Relaxed surfaces of BeSe (P63mc)

Miller indices refer to the conventional cell with roughly a = 3.6 Å, c = 6.0 Å. A slab's termination, or an adsorbate's site, needn't be the most stable one. Unless it was free, the lattice is the bulk crystal's, which may come from another functional.

A (11-20) slab (14 Be and 14 Se atoms), relaxed in r2SCAN:
28
Lattice="6.0039 0 0 0 6.3039 0 0 0 24.8187" pbc="T T F"
Se 2.227 1.095 6.852
Se 5.229 5.209 6.852
Be 0.187 0.737 7.379
Be 3.189 5.567 7.379
Be 2.959 2.072 8.705
Be 5.961 4.232 8.705
Se 5.218 2.11 8.759
Se 2.216 4.194 8.759
Se 2.216 1.054 10.583
Be 5.972 1.053 10.6
Se 5.218 5.249 10.583
Be 2.97 5.25 10.6
Be 2.97 2.096 12.409
Se 5.214 2.105 12.409
Se 2.212 4.198 12.409
Be 5.972 4.208 12.409
Se 2.216 1.054 14.236
Be 5.972 1.053 14.218
Se 5.218 5.249 14.236
Be 2.97 5.25 14.218
Be 2.959 2.072 16.114
Se 5.218 2.11 16.059
Se 2.216 4.194 16.059
Be 5.961 4.232 16.114
Be 0.187 0.737 17.44
Be 3.189 5.567 17.44
Se 2.227 1.095 17.966
Se 5.229 5.209 17.966

A (10-10) slab (10 Be and 10 Se atoms), relaxed in r2SCAN:
20
Lattice="3.6396 0 0 0 6.0039 0 0 0 27.5585" pbc="T T F"
Se 1.82 2.271 6.841
Be 1.82 0.268 7.433
Be 0 2.904 7.928
Se 0 5.215 7.973
Se 0 2.224 10.096
Be 0 5.99 10.127
Be 1.82 2.964 11.146
Se 1.82 5.216 11.153
Se 1.82 2.216 13.255
Be 1.82 5.978 13.259
Be 0 2.976 14.3
Se 0 5.218 14.304
Se 0 2.214 16.405
Be 0 5.966 16.412
Be 1.82 2.988 17.432
Se 1.82 5.226 17.463
Se 1.82 2.213 19.585
Be 1.82 5.906 19.63
Be 0 3.27 20.126
Se 0 5.273 20.718

A (21-30) slab (18 Be and 18 Se atoms), relaxed in r2SCAN:
36
Lattice="6.0039 0 0 0 9.6294 0 0 0 23.8277" pbc="T T F"
Se 2.231 7.598 6.854
Se 5.224 5.45 7.265
Be 0.202 7.337 7.437
Be 3.183 5.899 7.72
Se 2.24 1.412 8.021
Se 5.196 8.949 8.514
Be 2.896 8.982 8.469
Be 0.23 1.218 8.593
Se 2.212 4.795 9.327
Be 5.96 4.829 9.261
Be 2.95 2.687 9.664
Se 5.211 2.754 9.719
Se 2.207 8.252 10.514
Be 5.966 8.245 10.552
Be 2.958 6.187 10.934
Se 5.208 6.18 10.911
Se 2.207 2.062 11.704
Be 5.963 2.072 11.734
Se 5.209 0.001 12.124
Be 2.961 9.621 12.094
Se 2.206 5.513 12.917
Be 5.96 5.506 12.894
Be 2.964 3.447 13.275
Se 5.209 3.441 13.314
Se 2.209 8.938 14.108
Be 5.952 9.006 14.164
Se 5.214 6.898 14.501
Be 2.958 6.864 14.566
Be 3.232 0.845 15.235
Se 2.194 2.744 15.314
Be 5.898 2.711 15.359
Se 5.242 0.651 15.807
Be 0.181 5.794 16.108
Be 3.204 4.356 16.391
Se 2.222 6.243 16.562
Se 5.233 4.095 16.974
